Relaxed structures from a DFT study of an adlayer of CHC on Si-terminated tetragonal MoSi2(112)

They can include metastable forms and reference structures, such as a clean host or a free molecule. Learned potentials proposed many of the starting structures, and made any amorphous part.

A slab (C32H16Mo24Si60), relaxed in rev-vdW-DF2 with the first 48 atoms held:
132
Lattice="12.8556 0 0 -3.222 9.6417 0 0 0 27.5" pbc="T T F"
Si 3.178 3.18 6
Si 9.606 3.18 6
Si -0.039 6.394 6
Si 6.389 6.394 6
Si 3.172 9.608 6
Si 9.6 9.608 6
Si 5.609 2.397 6.673
Si 12.036 2.397 6.673
Si 2.392 5.611 6.673
Si 8.82 5.611 6.673
Si -0.825 8.825 6.673
Si 5.603 8.825 6.673
Mo 1.581 1.583 7.321
Mo 8.009 1.583 7.321
Mo 4.793 4.797 7.321
Mo 11.22 4.797 7.321
Mo 1.576 8.011 7.321
Mo 8.004 8.011 7.321
Si 3.982 0.769 7.968
Si 10.41 0.769 7.968
Si 0.765 3.983 7.968
Si 7.193 3.983 7.968
Si 3.977 7.197 7.968
Si 10.404 7.197 7.968
Si 3.196 3.199 8.641
Si 9.624 3.199 8.641
Si -0.02 6.413 8.641
Si 6.407 6.413 8.641
Si 3.191 9.627 8.641
Si 9.619 9.627 8.641
Mo 5.597 2.385 9.289
Mo 12.024 2.385 9.289
Mo 2.38 5.599 9.289
Mo 8.808 5.599 9.289
Mo -0.836 8.813 9.289
Mo 5.591 8.813 9.289
Si 1.57 1.571 9.937
Si 7.997 1.571 9.937
Si 4.781 4.785 9.937
Si 11.209 4.785 9.937
Si 1.564 7.999 9.937
Si 7.992 7.999 9.937
Si 4 0.787 10.609
Si 10.428 0.787 10.609
Si 0.784 4.001 10.609
Si 7.212 4.001 10.609
Si 3.995 7.215 10.609
Si 10.423 7.215 10.609
Mo -0.035 6.391 11.199
Mo 6.394 6.394 11.23
Mo -3.211 9.621 11.241
Mo 3.179 3.206 11.342
Mo 9.599 3.207 11.322
Mo 3.18 9.636 11.354
Si 8.803 5.606 11.934
Si -0.825 8.781 11.877
Si 5.639 8.787 11.938
Si 5.554 2.391 12.009
Si 11.998 2.429 11.992
Si 2.363 5.594 11.952
Si 1.519 1.695 12.528
Si 1.576 7.931 12.467
Si 8.053 7.981 12.506
Si 8.014 1.652 12.611
Si -1.614 4.884 12.638
Si 4.795 4.87 12.616
Mo 3.931 0.673 13.12
Mo 10.558 0.703 13.108
Mo 7.141 4.039 13.212
Mo 0.697 4.105 13.235
Mo -2.345 7.331 13.249
Mo 4.066 7.331 13.268
Si 0.08 0.074 13.854
Si 3.112 3.424 13.912
Si 9.66 3.578 13.931
Si 6.253 0.048 13.974
Si 6.503 6.285 14.071
C 2.049 0.968 14.222
C 8.711 1.053 14.246
Si -0.036 6.329 14.157
C 1.646 7.459 14.363
C 7.984 7.519 14.407
Si -0.874 8.81 14.717
C 3.011 1.838 14.833
C 9.725 1.91 14.767
C 7.38 8.812 14.801
C 1.271 8.853 14.751
Si 5.475 8.923 14.846
C 8.487 4.695 14.947
C 2.251 4.637 15.015
C 4.46 6.55 15.235
Si 5.919 3.277 15.337
C -2.167 6.55 15.266
Si -0.193 2.921 15.43
C 6.231 1.274 15.459
C 7.68 3.695 15.545
Si 2.672 6.366 15.519
Si 8.907 6.374 15.565
C 1.143 4.161 15.713
C 5.659 6.186 15.732
H 3.386 1.643 15.841
H 10.136 1.722 15.763
H 8.185 2.758 15.801
C -0.952 6.328 15.805
H 1.4 9.113 15.812
H 7.723 9.24 15.758
C -0.038 1.264 16.178
H 0.708 4.895 16.405
C 11.396 3.524 16.645
C -0.826 8.95 16.562
C 6.315 1.292 16.705
C 4.75 3.598 16.704
H 5.905 5.846 16.739
C 5.123 8.978 16.68
H -0.733 6.057 16.84
C 12.643 0.322 16.942
C 8.412 6.639 17.321
C 2.167 6.704 17.256
C 10.598 3.808 17.52
H 9.29 9.098 17.564
C 4.01 3.76 17.659
H 6.361 1.41 17.77
C -0.605 9.1 17.75
C 5.092 8.993 17.901
H 9.87 4.112 18.247
C 1.892 6.896 18.427
H 3.325 3.939 18.463
C 8.163 6.806 18.503
H -0.464 9.236 18.803
H 5.049 8.98 18.971
H 7.923 6.956 19.536
H 1.636 7.068 19.453

A slab (C32H16Mo24Si60), relaxed in rev-vdW-DF2 with the first 48 atoms held:
132
Lattice="12.8556 0 0 -3.222 9.6417 0 0 0 27.5" pbc="T T F"
Si 3.178 3.18 6
Si 9.606 3.18 6
Si -0.039 6.394 6
Si 6.389 6.394 6
Si 3.172 9.608 6
Si 9.6 9.608 6
Si 5.609 2.397 6.673
Si 12.036 2.397 6.673
Si 2.392 5.611 6.673
Si 8.82 5.611 6.673
Si -0.825 8.825 6.673
Si 5.603 8.825 6.673
Mo 1.581 1.583 7.321
Mo 8.009 1.583 7.321
Mo 4.793 4.797 7.321
Mo 11.22 4.797 7.321
Mo 1.576 8.011 7.321
Mo 8.004 8.011 7.321
Si 3.982 0.769 7.968
Si 10.41 0.769 7.968
Si 0.765 3.983 7.968
Si 7.193 3.983 7.968
Si 3.977 7.197 7.968
Si 10.404 7.197 7.968
Si 3.196 3.199 8.641
Si 9.624 3.199 8.641
Si -0.02 6.413 8.641
Si 6.407 6.413 8.641
Si 3.191 9.627 8.641
Si 9.619 9.627 8.641
Mo 5.597 2.385 9.289
Mo 12.024 2.385 9.289
Mo 2.38 5.599 9.289
Mo 8.808 5.599 9.289
Mo -0.836 8.813 9.289
Mo 5.591 8.813 9.289
Si 1.57 1.571 9.937
Si 7.997 1.571 9.937
Si 4.781 4.785 9.937
Si 11.209 4.785 9.937
Si 1.564 7.999 9.937
Si 7.992 7.999 9.937
Si 4 0.787 10.609
Si 10.428 0.787 10.609
Si 0.784 4.001 10.609
Si 7.212 4.001 10.609
Si 3.995 7.215 10.609
Si 10.423 7.215 10.609
Mo -0.042 6.396 11.197
Mo 6.408 6.391 11.233
Mo -3.211 9.621 11.235
Mo 3.173 3.203 11.335
Mo 3.179 9.629 11.342
Mo 9.583 3.201 11.353
Si 2.365 5.593 11.948
Si 8.838 5.611 11.905
Si -0.823 8.792 11.896
Si 5.642 8.79 11.896
Si 5.549 2.381 11.993
Si 11.996 2.427 12.007
Si 1.526 1.681 12.516
Si 1.554 7.952 12.471
Si 8.075 7.971 12.5
Si 8 1.599 12.602
Si 4.797 4.834 12.629
Si -1.61 4.883 12.657
Mo 10.547 0.681 13.134
Mo 3.954 0.755 13.179
Mo 7.176 4.017 13.218
Mo 0.699 4.105 13.221
Mo 4.073 7.315 13.227
Mo -2.351 7.325 13.25
Si 0.079 0.059 13.839
Si 3.119 3.393 13.953
Si 9.662 3.498 13.952
Si 6.503 6.295 13.992
Si 3 9.536 14.023
Si -0.014 6.323 14.132
C 1.977 0.914 14.226
C 8.672 0.995 14.251
C 1.652 7.471 14.375
C 8.033 7.498 14.41
Si 5.559 8.832 14.518
Si 5.614 2.677 14.729
Si -0.888 8.775 14.791
C 1.137 8.822 14.813
C 7.392 8.781 14.831
C 2.813 1.841 14.893
C 9.608 1.865 14.852
C 8.564 4.742 14.868
C 2.233 4.633 15.017
C 7.817 3.619 15.17
C 4.449 6.529 15.245
C -2.119 6.563 15.271
C 6.352 1.093 15.439
Si -0.229 2.939 15.396
Si 2.67 6.356 15.53
Si 8.961 6.378 15.585
C 1.12 4.162 15.708
C 5.664 6.133 15.652
H 10.014 1.675 15.848
C -0.893 6.364 15.797
H 7.699 9.231 15.786
H 3.194 1.644 15.901
H 1.339 9.1 15.86
H 7.712 3.083 16.118
C -0.106 1.304 16.195
C 4.944 3.359 16.321
H 0.687 4.893 16.403
C 11.337 3.572 16.576
H 5.938 5.659 16.596
C -0.948 8.973 16.637
C 6.738 0.934 16.732
H -0.66 6.115 16.834
C 12.581 0.372 16.971
C 4.309 9.5 17.171
C 8.417 6.609 17.335
C 2.151 6.67 17.266
C 4.464 3.599 17.418
H 6.517 1.717 17.471
C 10.551 3.858 17.462
C 5.115 8.645 17.497
H 9.239 9.167 17.619
H 5.788 7.866 17.794
C -0.699 9.113 17.822
H 9.847 4.16 18.212
H 4.012 3.878 18.35
C 1.881 6.85 18.439
C 8.168 6.755 18.52
H -0.528 9.253 18.87
H 1.64 7.018 19.469
H 7.945 6.881 19.561

A slab (C36H18Mo24Si60), relaxed in rev-vdW-DF2 with the first 48 atoms held:
138
Lattice="12.8556 0 0 -3.222 9.6417 0 0 0 27.5" pbc="T T F"
Si 3.178 3.18 6
Si 9.606 3.18 6
Si -0.039 6.394 6
Si 6.389 6.394 6
Si 3.172 9.608 6
Si 9.6 9.608 6
Si 5.609 2.397 6.673
Si 12.036 2.397 6.673
Si 2.392 5.611 6.673
Si 8.82 5.611 6.673
Si -0.825 8.825 6.673
Si 5.603 8.825 6.673
Mo 1.581 1.583 7.321
Mo 8.009 1.583 7.321
Mo 4.793 4.797 7.321
Mo 11.22 4.797 7.321
Mo 1.576 8.011 7.321
Mo 8.004 8.011 7.321
Si 3.982 0.769 7.968
Si 10.41 0.769 7.968
Si 0.765 3.983 7.968
Si 7.193 3.983 7.968
Si 3.977 7.197 7.968
Si 10.404 7.197 7.968
Si 3.196 3.199 8.641
Si 9.624 3.199 8.641
Si -0.02 6.413 8.641
Si 6.407 6.413 8.641
Si 3.191 9.627 8.641
Si 9.619 9.627 8.641
Mo 5.597 2.385 9.289
Mo 12.024 2.385 9.289
Mo 2.38 5.599 9.289
Mo 8.808 5.599 9.289
Mo -0.836 8.813 9.289
Mo 5.591 8.813 9.289
Si 1.57 1.571 9.937
Si 7.997 1.571 9.937
Si 4.781 4.785 9.937
Si 11.209 4.785 9.937
Si 1.564 7.999 9.937
Si 7.992 7.999 9.937
Si 4 0.787 10.609
Si 10.428 0.787 10.609
Si 0.784 4.001 10.609
Si 7.212 4.001 10.609
Si 3.995 7.215 10.609
Si 10.423 7.215 10.609
Mo 3.194 3.184 11.218
Mo 9.592 3.171 11.22
Mo 6.375 6.412 11.238
Mo 3.156 9.62 11.222
Mo -0.047 6.401 11.274
Mo 9.619 9.601 11.284
Si 8.768 5.582 11.885
Si 5.591 2.388 11.969
Si 12.038 2.389 11.975
Si 2.418 5.58 11.952
Si -0.813 8.759 11.974
Si 5.591 8.815 11.958
Si 7.988 1.583 12.437
Si 11.211 4.728 12.433
Si 7.951 8.007 12.444
Si 1.609 8.054 12.436
Si 1.648 1.627 12.466
Si 4.783 4.83 12.478
Mo 10.464 0.855 13.232
Mo 0.85 4.072 13.241
Mo 7.197 4.116 13.249
Mo 10.383 7.097 13.249
Mo 4.058 0.894 13.327
Mo 4.064 7.322 13.283
Si -3.048 9.533 13.79
Si 0.029 6.386 13.873
Si 9.455 3.156 14.212
C 10.617 4.748 14.21
C 1.6 1.051 14.347
C 7.932 1.176 14.271
Si 3.114 3.253 14.262
C 4.722 4.405 14.318
Si 6.47 6.479 14.317
C 8.217 7.526 14.268
C 1.56 7.562 14.255
Si 3.127 9.553 14.398
C 0.969 2.345 14.727
Si 8.857 5.625 14.722
C 7.397 2.437 14.829
C -0.985 4.21 14.839
C 8.351 8.93 14.802
Si 5.633 9.204 14.759
Si 5.469 2.676 14.914
C 4.11 5.676 14.886
Si 2.215 5.809 14.912
C 1.157 8.828 14.899
Si 11.932 2.313 14.964
C -1.131 6.842 15.265
Si -0.516 9.617 15.415
H 1.216 2.688 15.74
C -1.527 8.083 15.72
H -0.657 4.561 15.833
H 7.601 2.639 15.882
H -1.5 6.042 15.895
H 4.385 5.953 15.912
H 8.294 9.133 15.872
C 9.596 2.876 16.049
H 1.449 8.89 15.964
C 2.966 3.401 16.125
C 6.398 6.221 16.154
C 3.301 9.399 16.252
C 9.132 5.621 16.526
C 6.071 9.166 16.538
C 1.562 6.09 16.619
C 12.156 1.865 16.763
C 5.55 2.75 16.764
C -2.301 8.226 16.895
C 3.079 0.536 17.117
C 9.547 2.545 17.219
C 2.753 3.663 17.297
C 6.295 5.949 17.335
C 3.311 9.091 17.431
C 0.999 6.474 17.631
C 9.569 5.575 17.659
C 6.549 9.154 17.657
C -0.198 1.803 17.874
C 5.932 2.793 17.919
C 9.992 8.51 17.933
C 3.433 0.615 18.276
H 9.548 2.282 18.254
H 2.6 3.873 18.334
H 6.254 5.718 18.379
H 0.489 6.824 18.506
H 3.394 8.837 18.468
H 9.938 5.527 18.662
H 6.93 9.136 18.656
H 0.257 1.733 18.84
H 9.45 8.687 18.836
H 6.231 2.824 18.947
H 3.756 0.758 19.287

A slab (C36H18Mo24Si60), relaxed in rev-vdW-DF2 with the first 48 atoms held:
138
Lattice="12.8556 0 0 -3.222 9.6417 0 0 0 27.5" pbc="T T F"
Si 3.178 3.18 6
Si 9.606 3.18 6
Si -0.039 6.394 6
Si 6.389 6.394 6
Si 3.172 9.608 6
Si 9.6 9.608 6
Si 5.609 2.397 6.673
Si 12.036 2.397 6.673
Si 2.392 5.611 6.673
Si 8.82 5.611 6.673
Si -0.825 8.825 6.673
Si 5.603 8.825 6.673
Mo 1.581 1.583 7.321
Mo 8.009 1.583 7.321
Mo 4.793 4.797 7.321
Mo 11.22 4.797 7.321
Mo 1.576 8.011 7.321
Mo 8.004 8.011 7.321
Si 3.982 0.769 7.968
Si 10.41 0.769 7.968
Si 0.765 3.983 7.968
Si 7.193 3.983 7.968
Si 3.977 7.197 7.968
Si 10.404 7.197 7.968
Si 3.196 3.199 8.641
Si 9.624 3.199 8.641
Si -0.02 6.413 8.641
Si 6.407 6.413 8.641
Si 3.191 9.627 8.641
Si 9.619 9.627 8.641
Mo 5.597 2.385 9.289
Mo 12.024 2.385 9.289
Mo 2.38 5.599 9.289
Mo 8.808 5.599 9.289
Mo -0.836 8.813 9.289
Mo 5.591 8.813 9.289
Si 1.57 1.571 9.937
Si 7.997 1.571 9.937
Si 4.781 4.785 9.937
Si 11.209 4.785 9.937
Si 1.564 7.999 9.937
Si 7.992 7.999 9.937
Si 4 0.787 10.609
Si 10.428 0.787 10.609
Si 0.784 4.001 10.609
Si 7.212 4.001 10.609
Si 3.995 7.215 10.609
Si 10.423 7.215 10.609
Mo 3.191 3.169 11.222
Mo 9.591 3.182 11.231
Mo 6.358 6.405 11.222
Mo -0.057 6.399 11.273
Mo 3.16 9.619 11.25
Mo 9.619 9.596 11.278
Si 2.416 5.565 11.942
Si 8.727 5.581 11.858
Si -0.826 8.799 11.934
Si 5.595 2.385 11.976
Si 12.051 2.381 12.026
Si 5.581 8.808 11.971
Si 8.006 1.588 12.441
Si 11.217 4.72 12.401
Si 7.946 8.049 12.412
Si 1.572 8.059 12.443
Si 1.651 1.587 12.511
Si 4.776 4.812 12.453
Mo 10.348 7.198 13.195
Mo 10.537 0.908 13.314
Mo 0.907 4.061 13.267
Mo 7.211 4.091 13.263
Mo 4.058 7.311 13.313
Mo 4.1 0.903 13.374
Si -0.065 6.365 13.841
Si 9.534 3.271 14.234
C 10.64 4.942 14.175
C 1.488 7.498 14.245
C 8.018 7.521 14.202
C 8.088 1.154 14.255
Si 3.151 3.224 14.315
C 4.797 4.408 14.292
Si 6.355 6.375 14.287
Si -3.151 9.508 14.273
C 1.701 1.007 14.376
Si 3.127 9.609 14.426
Si 8.833 5.755 14.723
C 1.137 2.332 14.835
C 7.532 2.402 14.817
C -1.496 7.503 14.835
C 7.548 8.799 14.793
Si 5.56 2.688 14.91
C -0.889 4.692 14.864
C 4.17 5.653 14.893
Si 2.26 5.779 14.859
C 1.285 8.8 14.922
Si 5.604 9.109 14.942
Si -0.712 2.679 15.101
Si 2.879 0.006 15.542
H 7.806 8.972 15.843
H 1.44 2.609 15.856
H 7.709 2.586 15.878
H -0.751 5.059 15.897
H 4.407 5.876 15.939
C -1.082 7.975 15.988
H 1.62 8.804 15.976
C 9.608 3.16 16.085
C 6.388 6.379 16.142
C 3.102 3.462 16.172
C -3.163 9.478 16.154
C 6.493 0.093 16.288
C 9.236 5.996 16.498
C 1.712 6.124 16.593
C 5.714 2.994 16.733
C 5.851 9.398 16.763
C -0.559 2.795 16.971
H -1.083 7.569 16.995
C 3.168 0.622 17.245
C 9.538 3.013 17.292
C 2.932 3.751 17.343
C 6.347 6.421 17.357
C 9.622 9.614 17.365
C 6.369 0.065 17.5
C 9.658 6.242 17.611
C 1.349 6.614 17.65
C 6.127 3.292 17.838
C 6.338 9.625 17.856
C -0.199 3.117 18.091
H -0.034 0.101 18.426
C 3.292 0.737 18.45
H 9.526 2.927 18.358
H 2.841 3.991 18.381
H 6.354 6.484 18.425
H 6.343 0.092 18.569
H 9.992 6.445 18.608
H 1.045 7.029 18.59
H 9.932 0.192 18.838
H 6.448 3.563 18.823
H 0.085 3.383 19.089
H 3.434 0.933 19.493

A slab (Mo24Si60), relaxed in rev-vdW-DF2 with the first 48 atoms held:
84
Lattice="12.8556 0 0 -3.222 9.6417 0 0 0 27.5" pbc="T T F"
Si 3.178 3.18 6
Si 9.606 3.18 6
Si -0.039 6.394 6
Si 6.389 6.394 6
Si 3.172 9.608 6
Si 9.6 9.608 6
Si 5.609 2.397 6.673
Si 12.036 2.397 6.673
Si 2.392 5.611 6.673
Si 8.82 5.611 6.673
Si -0.825 8.825 6.673
Si 5.603 8.825 6.673
Mo 1.581 1.583 7.321
Mo 8.009 1.583 7.321
Mo 4.793 4.797 7.321
Mo 11.22 4.797 7.321
Mo 1.576 8.011 7.321
Mo 8.004 8.011 7.321
Si 3.982 0.769 7.968
Si 10.41 0.769 7.968
Si 0.765 3.983 7.968
Si 7.193 3.983 7.968
Si 3.977 7.197 7.968
Si 10.404 7.197 7.968
Si 3.196 3.199 8.641
Si 9.624 3.199 8.641
Si -0.02 6.413 8.641
Si 6.407 6.413 8.641
Si 3.191 9.627 8.641
Si 9.619 9.627 8.641
Mo 5.597 2.385 9.289
Mo 12.024 2.385 9.289
Mo 2.38 5.599 9.289
Mo 8.808 5.599 9.289
Mo -0.836 8.813 9.289
Mo 5.591 8.813 9.289
Si 1.57 1.571 9.937
Si 7.997 1.571 9.937
Si 4.781 4.785 9.937
Si 11.209 4.785 9.937
Si 1.564 7.999 9.937
Si 7.992 7.999 9.937
Si 4 0.787 10.609
Si 10.428 0.787 10.609
Si 0.784 4.001 10.609
Si 7.212 4.001 10.609
Si 3.995 7.215 10.609
Si 10.423 7.215 10.609
Mo 3.189 3.191 11.261
Mo 9.617 3.191 11.261
Mo -0.027 6.404 11.261
Mo 6.4 6.404 11.261
Mo 3.183 9.618 11.261
Mo 9.611 9.618 11.261
Si 5.609 2.404 11.851
Si 12.038 2.403 11.85
Si 2.392 5.617 11.851
Si 8.821 5.617 11.851
Si -0.824 8.831 11.851
Si 5.604 8.831 11.851
Si 1.59 1.574 12.732
Si 8.017 1.573 12.732
Si 4.801 4.788 12.73
Si 11.228 4.787 12.733
Si 1.584 8.001 12.732
Si 8.012 8 12.731
Mo 4.023 0.809 13.166
Mo 10.45 0.808 13.165
Mo 0.807 4.022 13.166
Mo 7.234 4.023 13.166
Mo -2.41 7.237 13.166
Mo 4.018 7.236 13.166
Si 3.22 3.157 13.858
Si 9.647 3.156 13.857
Si 0.004 6.371 13.858
Si 6.432 6.372 13.857
Si 3.214 9.585 13.858
Si 9.641 9.585 13.858
Si -0.626 2.316 14.33
Si 5.805 2.316 14.329
Si 2.587 5.529 14.329
Si 9.018 5.528 14.329
Si -0.628 8.742 14.33
Si 5.8 8.743 14.329
